Relaxed structures from a DFT study of interstitial H near the interface of Si4O5N2 on Si(001)

They can include metastable forms and reference structures, such as a clean host or a free molecule. Learned potentials proposed many of the starting structures, and made any amorphous part.

A periodic cell (H7N22O54Si154, charge -1), relaxed in r2SCAN:
237
Lattice="11.5491 0 0 0 11.5491 0 -0.5436 -0.5228 28.8671" pbc="T T T"
O 10.893 7.219 0.192
O 3.301 11.331 0.31
O 0.402 11.415 0.267
Si 9.198 3.774 0.406
Si 10.304 11.495 0.489
Si 2.254 3.548 0.629
O 5.13 6.016 0.595
Si 4.942 11.236 0.617
Si 4.556 7.525 0.669
Si 5.277 3.291 0.77
Si 9.473 7.511 1.038
Si 2.263 7.597 1.03
Si 1.842 11.372 1.108
H 8.735 4.867 1.278
Si 9.564 1.846 1.805
O 5.566 8.079 1.818
Si 9.569 9.668 1.899
Si 5.481 5.214 2.025
Si 1.845 5.512 2.006
Si 5.516 1.467 2.099
Si 1.858 1.844 2.227
Si 5.547 9.665 2.288
Si 1.808 9.447 2.378
Si 9.412 6.4 3.012
Si 7.601 1.734 3.26
Si 11.366 1.899 3.397
Si 7.647 9.66 3.372
Si -0.036 5.58 3.455
Si 3.678 5.573 3.512
Si 7.317 5.627 3.452
Si 11.321 9.475 3.498
Si 3.729 1.75 3.611
Si 3.693 9.58 3.73
Si 7.504 3.669 4.724
Si 7.565 7.629 4.707
Si 7.6 -0.06 4.809
Si 11.373 -0.076 4.766
Si 11.364 7.52 4.813
Si 3.717 3.704 4.918
Si 11.401 3.728 4.864
Si 3.724 7.538 4.889
Si 3.665 -0.078 5.036
Si 1.686 -0.074 6.242
Si 5.676 -0.093 6.222
Si 9.493 -0.079 6.195
Si 1.763 3.719 6.242
Si 5.662 3.707 6.22
Si 9.427 3.75 6.157
Si 1.759 7.604 6.199
Si 5.671 7.629 6.192
Si 9.436 7.592 6.164
Si 5.661 5.681 7.542
Si 9.436 5.68 7.55
Si 1.742 1.816 7.613
Si 5.637 1.801 7.595
Si 9.467 1.834 7.56
Si 1.766 5.681 7.57
Si 1.747 9.531 7.554
Si 5.619 9.529 7.578
Si 9.472 9.523 7.551
Si 3.694 1.789 8.93
Si 7.551 1.798 8.942
Si 3.715 5.673 8.909
Si 7.544 5.67 8.945
Si 11.375 5.67 8.922
Si -0.159 9.541 8.919
Si 7.55 9.541 8.922
Si 3.666 9.562 8.902
Si 11.378 1.817 8.955
Si -0.15 -0.114 10.325
Si 3.674 -0.115 10.315
Si 7.535 -0.115 10.33
Si -0.157 3.735 10.293
Si 3.698 3.72 10.262
Si 7.531 3.722 10.275
Si -0.154 7.627 10.269
Si 3.674 7.638 10.253
Si 7.543 7.622 10.278
Si 1.786 3.694 11.641
Si 5.609 3.722 11.635
Si 9.45 3.681 11.615
Si 9.478 7.643 11.624
Si 5.596 7.699 11.612
Si 1.778 -0.121 11.71
Si 5.581 -0.113 11.681
Si 9.472 -0.115 11.687
Si 1.763 7.597 11.658
Si 9.493 5.651 12.842
Si 5.547 5.734 12.852
Si 5.574 1.801 13.032
Si 1.768 5.624 12.967
Si 1.759 1.799 13.077
Si 9.456 1.799 13.061
Si 1.815 9.499 13.085
Si 9.462 9.529 13.075
Si 5.626 9.56 13.116
Si 7.527 5.807 14.045
Si -0.203 5.472 14.253
Si 3.704 5.705 14.318
Si 7.493 1.76 14.39
Si -0.142 9.452 14.403
Si -0.174 1.745 14.451
Si 3.685 1.849 14.454
Si 3.723 9.491 14.533
Si 7.568 9.655 14.517
Si 7.338 3.892 15.293
Si -0.117 7.396 15.535
Si 7.536 7.58 15.595
Si -0.181 -0.207 15.817
Si 3.74 -0.072 15.828
Si -0.254 3.646 15.844
Si 3.622 3.841 15.763
Si 3.739 7.506 15.883
Si 7.628 0.014 16.061
Si 9.076 3.886 16.752
Si 5.634 4.472 16.813
Si 9.492 7.111 16.777
Si 1.689 6.91 16.94
Si 1.75 0.193 17.039
Si 5.785 6.825 16.951
H 1.734 1.692 17.071
Si 1.71 4.401 17.077
Si 5.587 -0.022 17.317
N 9.294 5.455 17.415
Si 9.681 -0.015 17.483
O 8.315 2.788 17.79
O 1.367 7.87 18.247
O 5.373 10.131 18.226
N 5.657 1.366 18.436
O 6.053 3.976 18.363
N 9.773 7.657 18.421
O 10.244 1.142 18.542
O 6.284 6.995 18.513
O 9.465 10.26 18.474
Si 6.913 2.618 18.614
O 1.986 3.731 18.564
Si 9.706 6.028 18.949
Si 1.845 -0.041 19.375
Si 9.377 8.956 19.426
O 11.137 5.463 19.463
N 3.564 -0.088 19.621
O 3.415 8.685 19.576
Si 4.432 9.955 19.563
Si 1.806 8.392 19.706
Si 4.546 1.337 19.795
Si 7.137 7.069 19.89
Si 10.869 1.341 20.044
N 1.047 1.502 19.966
Si 1.925 3.053 20.04
N 7.794 8.674 20.025
O 7.422 2.317 20.114
N 8.486 5.931 20.122
N 1.187 10.007 20.086
N 3.486 2.534 20.582
O 1.357 7.115 20.695
O 7.564 -0.303 20.832
Si 0.444 5.714 20.827
O 10.361 9.038 20.768
O 5.409 9.716 20.83
O 10.594 0.009 20.908
O 10.159 2.517 20.916
H 6.143 6.833 20.938
O 1.325 4.308 20.985
Si 7.014 9.745 21.091
Si 7.057 1.189 21.244
Si -0.121 10.207 21.192
N 5.376 1.171 21.347
Si 9.01 5.65 21.729
N 10.742 5.874 22.032
H 2.911 0.507 22.074
Si 3.881 1.604 22.075
O 8.618 4.16 22.224
Si 9.259 2.682 22.282
O 8.005 1.658 22.467
O 8.095 6.698 22.554
O 7.312 9.264 22.623
O 0.471 10.38 22.698
Si 7.222 7.804 23.331
O 5.632 7.419 23.36
O 3.94 2.022 23.649
O 10.175 2.464 23.589
H 1.22 4.68 23.729
Si 10.947 6.142 23.727
O 10.789 7.719 24.105
Si 0.948 10.888 24.189
O 2.458 -0.075 24.334
H 7.074 4.369 24.304
N 0.845 5.427 24.299
O 3.209 8.076 24.319
O 9.633 5.506 24.454
O 0.014 0.558 24.688
Si 4.688 7.492 24.675
Si 3.553 0.992 24.895
N 7.827 7.715 24.931
Si 10.423 1.664 24.974
N 7.097 4.938 25.138
N 0.85 9.471 25.138
Si 8.378 6.054 25.326
O 4.854 0.148 25.357
O 4.586 6.003 25.35
Si 10.883 8.732 25.379
O 9.118 0.887 25.532
Si 2.174 8.483 25.527
O 9.769 9.893 25.454
N 5.357 8.576 25.823
Si 1.337 5.52 25.954
N 7.244 10.488 26.018
O 3.019 1.899 26.119
O 10.854 2.757 26.074
Si 5.721 5.115 26.136
Si 7.039 8.773 26.055
O 1.788 7.053 26.187
Si 8.856 10.999 26.236
O 2.466 4.432 26.355
Si 5.864 -0.183 26.604
O 2.936 9.348 26.645
N 5.081 3.627 26.701
O 10.858 7.895 26.758
Si 3.397 3.25 26.975
N 0.004 5.24 27.006
N 8.863 6.113 26.953
O 6.364 1.208 27.216
Si 4.422 9.044 27.175
Si -0.395 3.616 27.407
O 6.29 5.96 27.415
Si 10.448 6.477 27.453
O 7.424 8.314 27.569
O 9.207 -0.477 27.818
Si 6.096 2.7 27.789
N 5.071 10.473 27.869
O 7.599 3.23 28.02
Si 7.615 6.728 27.975
O 0.783 2.821 28.161
O 4.343 7.816 28.193
O 10.006 3.705 28.521
H 1.205 7.302 28.534
N 3.247 2.96 28.689

A periodic cell (H7N22O54Si154, charge +1), relaxed in HSE06:
237
Lattice="11.5491 0 0 0 11.5491 0 -0.5436 -0.5228 28.8671" pbc="T T T"
O 10.87 7.294 0.132
O 0.4 11.346 0.313
O 3.304 11.315 0.336
Si 10.311 11.413 0.507
Si 9.297 3.821 0.562
O 5.151 6.031 0.606
Si 4.942 11.248 0.643
Si 2.193 3.563 0.696
Si 4.568 7.537 0.677
Si 5.162 3.29 0.837
Si 9.461 7.451 1.037
Si 2.271 7.584 1.05
Si 1.85 11.35 1.134
Si 9.575 1.78 1.816
O 5.556 8.075 1.85
Si 9.551 9.591 1.98
Si 5.479 1.461 2.139
Si 5.461 5.239 2.051
Si 1.802 5.524 2.059
Si 9.384 5.497 2.228
Si 1.851 1.821 2.254
Si 5.529 9.663 2.307
Si 1.817 9.427 2.398
Si 7.583 1.725 3.261
Si 11.361 1.86 3.422
Si 7.39 5.596 3.422
Si 11.405 5.556 3.445
Si 7.612 9.651 3.405
Si 3.655 5.564 3.533
Si 11.338 9.451 3.531
Si 3.705 1.72 3.652
Si 3.687 9.564 3.758
Si 7.499 3.645 4.743
Si 7.501 7.604 4.712
Si 7.586 -0.061 4.824
Si 11.352 7.495 4.827
Si 11.36 11.448 4.792
Si 3.703 3.683 4.931
Si 11.376 3.7 4.873
Si 3.699 7.515 4.893
Si 3.644 11.445 5.069
Si 9.405 7.529 6.148
Si 9.477 -0.105 6.201
Si 1.746 3.682 6.246
Si 5.648 3.67 6.227
Si 9.413 3.698 6.173
Si 1.734 7.531 6.198
Si 5.645 7.554 6.194
Si 5.663 11.426 6.23
Si 1.665 11.434 6.261
Si 9.418 5.627 7.549
Si 1.707 9.475 7.541
Si 9.443 9.479 7.515
Si 1.722 1.78 7.619
Si 5.629 1.765 7.602
Si 9.454 1.792 7.58
Si 1.744 5.626 7.587
Si 5.652 5.625 7.56
Si 5.623 9.481 7.558
Si 3.68 1.753 8.924
Si 3.699 5.633 8.92
Si 11.354 5.631 8.932
Si 3.65 9.497 8.871
Si 7.541 9.49 8.917
Si 11.356 9.486 8.908
Si 7.538 1.758 8.951
Si 11.364 1.78 8.965
Si 7.535 5.63 8.957
Si -0.175 -0.161 10.315
Si 3.66 -0.168 10.285
Si 7.526 -0.16 10.326
Si -0.174 3.697 10.298
Si 3.686 3.677 10.261
Si 7.523 3.682 10.28
Si -0.174 7.588 10.275
Si 3.661 7.598 10.254
Si 7.534 7.584 10.285
Si 9.438 3.646 11.619
Si 1.773 3.661 11.635
Si 5.599 3.684 11.628
Si 9.464 7.61 11.631
Si 5.583 7.663 11.609
Si 1.764 -0.17 11.688
Si 5.566 -0.16 11.663
Si 9.458 -0.153 11.686
Si 1.748 7.563 11.654
Si 9.483 5.617 12.84
Si 5.537 5.695 12.84
Si 5.564 1.759 13.015
Si 1.757 5.59 12.959
Si 1.748 1.759 13.057
Si 9.444 1.763 13.056
Si 1.804 9.464 13.079
Si 5.616 9.524 13.111
Si 9.449 9.496 13.078
Si 7.514 5.776 14.033
Si -0.211 5.442 14.245
Si 3.697 5.672 14.301
Si -0.182 1.716 14.437
Si 7.481 1.725 14.378
Si 3.675 1.813 14.433
Si -0.152 9.423 14.399
Si 3.713 9.459 14.524
Si 7.555 9.627 14.515
Si 7.328 3.862 15.278
Si -0.124 7.364 15.527
Si 7.527 7.545 15.581
Si 3.612 3.81 15.738
Si -0.183 -0.228 15.803
Si 3.735 -0.099 15.812
Si -0.265 3.62 15.83
Si 3.738 7.468 15.861
Si 7.619 -0.011 16.056
Si 9.062 3.86 16.744
Si 5.622 4.446 16.789
Si 9.482 7.076 16.764
Si 5.78 6.796 16.94
Si 1.692 6.873 16.916
Si 1.747 0.192 17.015
H 1.731 1.691 17.017
Si 1.705 4.371 17.055
Si 5.574 -0.036 17.313
N 9.28 5.427 17.414
Si 9.68 -0.034 17.469
O 8.295 2.757 17.77
O 1.394 7.83 18.227
O 5.355 10.12 18.214
O 6.034 3.949 18.334
N 5.646 1.346 18.432
N 9.757 7.634 18.403
O 9.477 10.235 18.446
O 10.236 1.112 18.539
O 1.978 3.715 18.545
O 6.276 6.979 18.503
Si 6.895 2.6 18.599
Si 9.69 6.014 18.942
Si 1.844 -0.048 19.349
Si 9.389 8.942 19.406
O 11.115 5.448 19.462
N 3.556 -0.098 19.618
O 3.419 8.671 19.578
Si 4.423 9.948 19.554
Si 1.813 8.372 19.68
Si 4.536 1.325 19.79
N 1.044 1.49 19.944
Si 7.134 7.081 19.871
Si 10.871 1.315 20.035
Si 1.919 3.041 20.02
N 7.802 8.678 20.006
N 1.19 9.989 20.042
O 7.398 2.323 20.106
N 8.477 5.943 20.129
N 3.476 2.524 20.572
O 1.35 7.104 20.677
O 10.375 9.028 20.746
O 7.557 -0.293 20.824
Si 0.443 5.705 20.802
O 5.413 9.713 20.813
O 10.622 -0.009 20.918
O 10.149 2.483 20.908
H 6.154 6.866 20.942
O 1.319 4.3 20.964
Si 7.014 9.754 21.056
Si 7.039 1.195 21.231
Si -0.094 10.187 21.167
N 5.361 1.165 21.343
Si 9.009 5.641 21.718
N 10.742 5.872 22.022
H 2.895 0.518 22.091
Si 3.871 1.61 22.067
O 8.639 4.155 22.229
Si 9.25 2.664 22.262
O 7.983 1.664 22.458
O 8.088 6.651 22.611
O 7.317 9.26 22.591
O 0.546 10.347 22.667
Si 7.213 7.817 23.293
O 5.631 7.438 23.384
O 3.945 2.039 23.645
O 10.154 2.452 23.581
H 1.268 4.761 23.707
Si 10.963 6.177 23.694
O 10.789 7.764 24.027
Si 1.006 10.883 24.147
N 0.851 5.467 24.299
O 2.506 -0.069 24.376
H 7.074 4.328 24.372
O 3.217 8.081 24.366
O 9.666 5.561 24.491
O 0.041 0.54 24.605
Si 4.701 7.519 24.702
Si 3.575 1.041 24.91
Si 10.492 1.66 24.938
N 7.825 7.758 24.914
N 0.862 9.483 25.135
N 7.105 4.942 25.174
Si 8.342 6.115 25.219
Si 10.879 8.768 25.296
O 4.899 0.266 25.436
O 4.601 6.029 25.377
O 9.764 9.923 25.414
O 9.217 0.93 25.624
Si 2.177 8.499 25.558
N 5.379 8.611 25.848
Si 1.339 5.542 25.947
O 11.042 2.756 25.986
Si 7.053 8.851 26.027
N 7.265 10.562 26.041
O 3.029 1.96 26.127
Si 5.713 5.137 26.167
O 1.748 7.081 26.224
Si 8.899 11.024 26.252
O 2.462 4.471 26.392
Si 5.912 -0.078 26.668
O 10.75 7.882 26.65
O 2.947 9.357 26.673
N 5.087 3.677 26.801
N 8.834 6.043 26.946
Si 3.389 3.288 27.015
N -0.008 5.236 26.995
H 8.756 5.042 27.169
Si 4.441 9.1 27.195
O 6.464 1.302 27.316
Si -0.395 3.59 27.352
O 6.292 6.027 27.416
Si 10.502 6.506 27.426
O 7.542 8.358 27.509
O 9.235 10.993 27.838
Si 6.05 2.75 27.948
N 5.095 10.531 27.895
Si 7.559 6.819 28.008
O 9.802 3.647 28.217
O 4.384 7.884 28.239
O 0.649 2.833 28.292
O 7.408 3.452 28.49
H 1.194 7.277 28.558
N 3.163 2.997 28.725

A periodic cell (H7N22O54Si154, net moment 1 μB), relaxed in HSE06:
237
Lattice="11.5491 0 0 0 11.5491 0 -0.5436 -0.5228 28.8671" pbc="T T T"
O 10.91 7.341 0.056
O 0.412 11.38 0.316
O 3.306 11.321 0.354
Si 9.275 3.844 0.543
H 8.054 7.006 0.465
Si 10.324 11.461 0.512
O 5.179 6.043 0.606
Si 4.944 11.244 0.643
Si 2.197 3.571 0.679
Si 4.567 7.536 0.698
Si 5.184 3.299 0.813
Si 2.275 7.579 1.075
Si 1.853 11.362 1.149
Si 10.268 7.526 1.531
Si 9.569 1.818 1.832
O 5.534 8.075 1.889
Si 5.489 5.242 2.044
Si 9.588 9.677 2.01
Si 5.492 1.471 2.129
Si 1.808 5.516 2.075
Si 9.421 5.503 2.222
Si 1.853 1.838 2.257
Si 5.535 9.668 2.315
Si 1.816 9.435 2.413
Si 7.591 1.727 3.271
Si 11.37 1.877 3.437
Si 7.423 5.622 3.408
Si 7.627 9.657 3.402
Si 11.416 5.539 3.473
Si 3.676 5.567 3.53
Si 3.719 1.737 3.645
Si 11.355 9.508 3.577
Si 3.693 9.585 3.769
Si 7.528 3.664 4.734
Si 7.522 7.616 4.716
Si 7.601 -0.058 4.829
Si 11.398 -0.057 4.841
Si 11.364 7.508 4.825
Si 3.728 3.693 4.937
Si 11.415 3.693 4.911
Si 3.71 7.525 4.892
Si 3.661 -0.081 5.077
Si 5.681 -0.112 6.237
Si 9.491 -0.088 6.214
Si 5.677 3.683 6.226
Si 9.434 3.704 6.181
Si 1.745 7.543 6.204
Si 9.425 7.541 6.157
Si 5.658 7.566 6.193
Si 1.698 -0.083 6.296
Si 1.783 3.682 6.272
Si 1.726 9.487 7.548
Si 9.457 9.49 7.522
Si 5.65 1.778 7.608
Si 9.463 1.804 7.594
Si 1.762 5.638 7.595
Si 5.667 5.637 7.562
Si 9.433 5.635 7.554
Si 5.635 9.491 7.563
Si 1.757 1.796 7.659
Si 3.712 1.764 8.95
Si 3.716 5.643 8.928
Si 11.368 5.638 8.938
Si 3.666 9.504 8.881
Si 7.553 9.499 8.923
Si 11.371 9.496 8.913
Si 7.551 1.768 8.966
Si 11.379 1.79 8.976
Si 7.548 5.639 8.962
Si -0.162 -0.154 10.324
Si 3.678 -0.164 10.299
Si 7.537 -0.154 10.336
Si -0.163 3.705 10.309
Si 3.704 3.691 10.277
Si 7.533 3.692 10.291
Si -0.162 7.596 10.28
Si 3.675 7.606 10.264
Si 7.545 7.592 10.291
Si 1.784 3.667 11.645
Si 5.612 3.694 11.645
Si 9.448 3.653 11.629
Si 9.476 7.616 11.638
Si 5.596 7.669 11.619
Si 1.777 -0.164 11.696
Si 5.579 -0.158 11.677
Si 9.469 -0.149 11.695
Si 1.759 7.568 11.661
Si 9.492 5.623 12.848
Si 5.547 5.703 12.854
Si 5.572 1.763 13.025
Si 1.765 5.596 12.968
Si 1.756 1.763 13.066
Si 9.452 1.768 13.064
Si 1.811 9.468 13.088
Si 5.626 9.527 13.124
Si 9.458 9.501 13.086
Si 7.525 5.781 14.043
Si -0.204 5.445 14.255
Si 3.703 5.676 14.31
Si -0.175 1.717 14.446
Si 7.487 1.726 14.388
Si 3.682 1.815 14.443
Si -0.144 9.425 14.409
Si 3.719 9.461 14.534
Si 7.564 9.63 14.526
Si 7.332 3.864 15.284
Si -0.12 7.366 15.538
Si 7.534 7.548 15.59
Si 3.615 3.812 15.746
Si -0.183 -0.227 15.814
Si 3.735 -0.099 15.823
Si -0.262 3.621 15.838
Si 3.742 7.47 15.871
Si 7.618 -0.009 16.068
Si 9.063 3.858 16.752
Si 5.626 4.447 16.794
Si 9.485 7.075 16.775
Si 5.785 6.798 16.947
Si 1.696 6.872 16.927
Si 1.747 0.192 17.026
H 1.733 1.692 17.023
Si 1.708 4.37 17.066
Si 5.57 -0.039 17.326
N 9.281 5.425 17.418
Si 9.677 -0.038 17.481
O 8.291 2.756 17.776
O 1.398 7.829 18.234
O 5.352 10.118 18.227
O 6.034 3.948 18.339
N 5.637 1.347 18.439
N 9.753 7.631 18.413
O 10.232 1.108 18.549
O 6.28 6.98 18.505
O 9.466 10.228 18.45
Si 6.891 2.597 18.607
O 1.98 3.708 18.553
Si 9.683 6.008 18.951
Si 1.84 -0.052 19.361
Si 9.378 8.937 19.417
O 11.113 5.445 19.462
N 3.553 -0.102 19.625
O 3.417 8.668 19.592
Si 4.424 9.944 19.572
Si 1.81 8.368 19.692
Si 4.53 1.323 19.802
Si 7.128 7.071 19.885
Si 10.863 1.312 20.048
N 1.038 1.487 19.952
Si 1.913 3.039 20.031
N 7.794 8.671 20.019
N 1.184 9.986 20.043
O 7.392 2.313 20.109
N 8.467 5.928 20.129
N 3.469 2.519 20.584
O 1.341 7.1 20.682
O 10.371 9.022 20.746
O 7.551 -0.301 20.831
Si 0.426 5.701 20.814
O 5.412 9.71 20.828
O 10.615 -0.017 20.921
O 10.138 2.479 20.916
H 6.132 6.849 20.935
O 1.313 4.3 20.967
Si 7.015 9.743 21.085
Si 7.033 1.187 21.239
Si -0.099 10.179 21.174
N 5.355 1.162 21.349
Si 8.994 5.644 21.732
N 10.727 5.864 22.024
H 2.892 0.503 22.091
Si 3.864 1.599 22.082
O 8.624 4.153 22.232
Si 9.24 2.664 22.276
O 7.971 1.663 22.463
O 8.073 6.679 22.576
O 7.33 9.263 22.613
O 0.549 10.334 22.662
Si 7.212 7.815 23.33
O 5.615 7.475 23.358
O 10.141 2.43 23.586
O 3.933 2.019 23.657
H 1.382 4.958 23.666
Si 10.927 6.183 23.706
O 10.741 7.783 23.971
H 7.107 4.331 24.242
Si 0.992 10.856 24.156
N 0.82 5.489 24.316
O 2.491 -0.089 24.374
O 3.188 8.084 24.353
O 9.641 5.565 24.498
O 0.016 0.506 24.597
Si 4.671 7.5 24.671
Si 3.558 1.016 24.923
Si 10.467 1.626 24.944
N 7.791 7.72 24.944
N 7.073 4.905 25.071
N 0.843 9.451 25.126
O 4.539 5.96 25.22
Si 8.325 6.052 25.312
Si 10.855 8.736 25.281
O 4.889 0.248 25.438
O 9.752 9.897 25.433
O 9.184 0.891 25.608
Si 2.16 8.475 25.567
N 5.339 8.569 25.852
O 11.024 2.706 25.994
Si 5.659 5.074 26.018
Si 1.307 5.536 25.969
O 2.99 1.925 26.135
Si 7.021 8.787 26.081
N 7.247 10.509 26.076
O 1.793 7.053 26.258
Si 8.878 10.99 26.262
O 2.432 4.447 26.387
O 10.793 7.815 26.595
Si 5.904 -0.102 26.673
N 5.059 3.628 26.733
O 2.922 9.359 26.672
Si 3.365 3.266 27.002
N -0.058 5.214 26.976
N 8.767 6.065 26.97
O 6.161 6.02 27.23
Si 4.415 9.085 27.194
O 6.463 1.283 27.307
Si -0.413 3.572 27.341
Si 10.372 6.454 27.359
O 7.424 8.295 27.592
O 9.233 10.996 27.85
Si 6.047 2.75 27.9
Si 7.465 6.687 27.886
N 5.072 10.522 27.893
O 0.698 2.851 28.247
O 9.842 3.534 28.269
O 4.348 7.905 28.274
O 7.391 3.45 28.474
H 1.206 7.271 28.585
N 3.176 3.001 28.725

A periodic cell (H7N22O54Si154, charge -1), relaxed in HSE06:
237
Lattice="11.5491 0 0 0 11.5491 0 -0.5436 -0.5228 28.8671" pbc="T T T"
O 10.883 7.317 0.159
O 0.414 11.336 0.309
O 3.314 11.315 0.346
Si 10.321 11.43 0.532
Si 2.247 3.568 0.648
Si 9.06 3.812 0.581
O 5.187 6.059 0.62
Si 4.956 11.272 0.632
Si 4.582 7.553 0.691
Si 5.301 3.348 0.779
Si 9.45 7.436 1.016
Si 2.284 7.583 1.056
Si 1.856 11.354 1.134
H 7.687 3.536 1.393
Si 9.63 1.813 1.816
O 5.568 8.105 1.862
Si 1.825 5.516 2.049
Si 9.556 9.579 1.966
Si 5.549 1.504 2.092
Si 5.516 5.256 2.054
Si 1.88 1.837 2.231
Si 9.399 5.488 2.214
Si 5.553 9.693 2.307
Si 1.827 9.43 2.402
Si 7.643 1.721 3.232
Si 11.398 1.849 3.412
Si 7.434 5.63 3.427
Si 11.414 5.569 3.421
Si 7.636 9.669 3.413
Si 3.683 5.573 3.515
Si 11.342 9.457 3.526
Si 3.758 1.74 3.599
Si 3.705 9.58 3.753
Si 7.525 3.65 4.71
Si 7.519 7.622 4.72
Si 7.61 -0.036 4.824
Si 11.405 3.706 4.85
Si 11.378 7.497 4.818
Si 11.396 11.454 4.791
Si 3.732 3.69 4.91
Si 3.722 7.524 4.884
Si 3.677 -0.074 5.045
Si 9.43 7.544 6.143
Si 5.689 -0.114 6.224
Si 9.504 -0.096 6.194
Si 1.771 3.692 6.226
Si 5.68 3.677 6.206
Si 9.436 3.706 6.15
Si 1.757 7.546 6.191
Si 5.663 7.571 6.196
Si 1.702 -0.103 6.252
Si 5.671 5.632 7.548
Si 9.44 5.634 7.535
Si 1.74 9.488 7.536
Si 9.472 9.491 7.512
Si 1.746 1.794 7.609
Si 5.648 1.778 7.593
Si 9.477 1.805 7.567
Si 1.769 5.635 7.574
Si 5.637 9.496 7.559
Si 3.7 1.766 8.918
Si 7.559 1.771 8.942
Si 3.721 5.643 8.913
Si 7.555 5.64 8.946
Si 11.375 5.642 8.92
Si -0.165 9.501 8.902
Si 3.671 9.509 8.877
Si 7.563 9.503 8.909
Si -0.163 1.793 8.955
Si 3.677 -0.152 10.285
Si -0.154 -0.146 10.31
Si 7.545 -0.146 10.32
Si -0.154 3.71 10.291
Si 3.703 3.69 10.258
Si 7.541 3.694 10.274
Si -0.151 7.6 10.266
Si 3.68 7.607 10.253
Si 7.552 7.595 10.277
Si 1.79 3.675 11.633
Si 5.616 3.697 11.626
Si 9.457 3.659 11.614
Si 9.484 7.623 11.623
Si 5.603 7.675 11.606
Si 1.781 -0.154 11.688
Si 5.584 -0.146 11.661
Si 9.476 -0.14 11.681
Si 1.766 7.574 11.652
Si 9.501 5.63 12.835
Si 5.553 5.708 12.841
Si 5.578 1.773 13.016
Si 1.772 5.604 12.959
Si 1.761 1.774 13.057
Si 9.46 1.777 13.053
Si 1.817 9.477 13.079
Si 5.631 9.537 13.11
Si 9.465 9.51 13.074
Si 7.532 5.79 14.029
Si -0.197 5.458 14.247
Si 3.711 5.687 14.303
Si -0.169 1.73 14.439
Si 7.496 1.74 14.379
Si 3.687 1.828 14.435
Si -0.139 9.438 14.402
Si 3.726 9.473 14.525
Si 7.571 9.641 14.514
Si 7.344 3.878 15.277
Si -0.113 7.379 15.533
Si 7.544 7.557 15.578
Si 3.622 3.825 15.741
Si -0.178 -0.212 15.81
Si 3.737 -0.085 15.815
Si -0.254 3.636 15.831
Si 3.75 7.483 15.867
Si 7.626 0.004 16.059
Si 9.074 3.877 16.747
Si 5.635 4.461 16.786
Si 9.493 7.091 16.773
Si 5.797 6.811 16.939
Si 1.701 6.892 16.927
Si 1.751 0.199 17.027
H 1.738 1.699 17.027
Si 1.714 4.387 17.062
Si 5.576 -0.021 17.314
N 9.296 5.441 17.419
Si 9.685 -0.017 17.48
O 8.299 2.772 17.765
O 1.398 7.852 18.234
O 5.356 10.135 18.212
O 6.044 3.963 18.332
N 5.645 1.364 18.427
N 9.761 7.651 18.408
O 9.478 10.248 18.449
O 10.237 1.135 18.544
O 1.982 3.723 18.548
O 6.304 6.993 18.494
Si 6.902 2.611 18.598
Si 9.697 6.029 18.954
Si 1.843 -0.036 19.366
Si 9.386 8.956 19.416
O 11.127 5.472 19.469
N 3.559 -0.082 19.612
O 3.419 8.69 19.576
Si 4.427 9.964 19.557
Si 1.814 8.388 19.695
Si 4.538 1.342 19.792
Si 7.142 7.086 19.882
Si 10.866 1.334 20.048
N 1.042 1.504 19.951
Si 1.919 3.057 20.029
N 7.8 8.691 20.011
O 7.409 2.325 20.097
N 8.483 5.948 20.129
N 1.192 10.005 20.063
N 3.477 2.537 20.571
O 1.356 7.119 20.683
O 10.377 9.04 20.747
O 7.556 -0.284 20.824
Si 0.437 5.723 20.828
O 5.415 9.731 20.811
O 10.606 -0.004 20.899
O 10.156 2.494 20.934
H 6.132 6.864 20.918
O 1.317 4.314 20.965
Si 7.016 9.761 21.077
Si 7.047 1.206 21.234
Si -0.102 10.203 21.186
N 5.367 1.186 21.335
Si 9.005 5.67 21.742
N 10.741 5.896 22.035
H 2.912 0.516 22.075
Si 3.876 1.618 22.073
O 8.633 4.171 22.215
Si 9.253 2.687 22.295
O 7.984 1.681 22.458
O 8.065 6.714 22.545
O 7.31 9.281 22.603
O 0.51 10.392 22.682
Si 7.201 7.831 23.324
O 5.609 7.474 23.357
O 3.939 2.045 23.641
O 10.14 2.464 23.615
Si 10.937 6.177 23.732
H 1.157 4.667 23.783
O 10.79 7.758 24.082
Si 0.967 10.909 24.183
H 7.073 4.38 24.319
N 0.815 5.447 24.326
O 3.195 8.11 24.337
O 2.47 -0.036 24.351
O 9.604 5.561 24.434
O 0.014 0.571 24.654
Si 4.677 7.536 24.683
Si 3.558 1.041 24.911
N 7.801 7.762 24.922
Si 10.441 1.678 25.001
N 7.074 4.99 25.121
N 0.853 9.497 25.136
O 4.571 6.046 25.338
Si 8.352 6.102 25.315
O 4.869 0.227 25.395
Si 10.884 8.759 25.364
Si 2.163 8.495 25.549
O 9.761 9.908 25.464
O 9.162 0.9 25.61
N 5.343 8.624 25.832
Si 1.297 5.53 25.988
N 7.245 10.544 26.041
O 3.02 1.956 26.124
O 10.909 2.77 26.076
Si 5.705 5.163 26.127
Si 7.025 8.828 26.052
O 1.765 7.065 26.198
Si 8.871 11.006 26.28
O 2.446 4.468 26.388
Si 5.886 -0.097 26.639
N 5.069 3.687 26.713
O 10.87 7.903 26.723
O 2.924 9.355 26.67
N 8.845 6.168 26.933
Si 3.394 3.298 27
N -0.039 5.24 27.037
Si 4.421 9.098 27.19
O 6.406 1.292 27.253
O 6.265 6.052 27.375
Si 10.43 6.507 27.435
Si -0.471 3.609 27.458
O 7.426 8.373 27.56
Si 6.12 2.801 27.813
Si 7.6 6.784 27.947
N 5.07 10.534 27.879
O 9.22 11.004 27.865
O 7.562 3.463 28.054
O 0.751 2.867 28.212
O 4.354 7.902 28.251
O 9.897 3.598 28.51
H 1.22 7.286 28.565
N 3.242 3.007 28.719
